Relaxed crystal structures

LaMnN2 (Pmmn), relaxed in r2SCAN:
{"group": "Pmmn", "origin": 2, "cell": {"a": 3.547, "b": 3.896, "c": 7.774}, "sites": [["La", "2a", 0.25, 0.25, 0.1693], ["Mn", "2a", 0.25, 0.25, 0.5868], ["N", "2a", 0.25, 0.25, 0.8485], ["N", "2b", 0.25, 0.75, 0.5649]]}

CaLaMnNbO6 (P21), relaxed in r2SCAN:
{"group": "P2_1", "cell": {"a": 5.574, "b": 5.737, "c": 7.974, "beta": 89.8}, "sites": [["La", "2a", 0.7385, 0.052, -0.0002], ["Ca", "2a", 0.7629, 0.9527, 0.5041], ["Mn", "2a", 0.7516, 0.5052, 0.7428], ["Nb", "2a", 0.2506, 0.0042, 0.7362], ["O", "2a", 0.8419, 0.4767, 0.0109], ["O", "2a", 0.6423, 0.5492, 0.4912], ["O", "2a", 0.4488, 0.2837, 0.8064], ["O", "2a", 0.069, 0.7137, 0.6949], ["O", "2a", 0.537, 0.8072, 0.7991], ["O", "2a", 0.9619, 0.1932, 0.7022]]}

CaLaMnSbO6 (Pc), relaxed in r2SCAN:
{"group": "Pc", "cell": {"a": 5.587, "b": 5.74, "c": 9.733, "beta": 124.89}, "sites": [["Ca", "2a", 0, 0.1974, 0], ["La", "2a", 0.4723, 0.2957, 0.4978], ["Mn", "2a", 0.2349, 0.2486, 0.7497], ["Sb", "2a", 0.7334, 0.2485, 0.2477], ["O", "2a", 0.0662, 0.0518, 0.2955], ["O", "2a", 0.3966, 0.4418, 0.1996], ["O", "2a", 0.4873, 0.0337, 0.6958], ["O", "2a", 0.5961, 0.281, 0.0091], ["O", "2a", 0.8825, 0.2129, 0.4884], ["O", "2a", 0.9776, 0.4645, 0.8033]]}

La2MgMnO6 (P21/c), relaxed in r2SCAN:
{"group": "P2_1/n", "cell": {"a": 5.508, "b": 5.473, "c": 7.744, "beta": 90.21}, "sites": [["La", "4e", 0.9955, 0.0184, 0.2502], ["Mg", "2c", 0, 0.5, 0], ["Mn", "2b", 0.5, 0, 0], ["O", "4e", 0.0662, 0.4924, 0.2596], ["O", "4e", 0.7185, 0.2634, 0.0355], ["O", "4e", 0.7607, 0.7797, 0.0351]]}
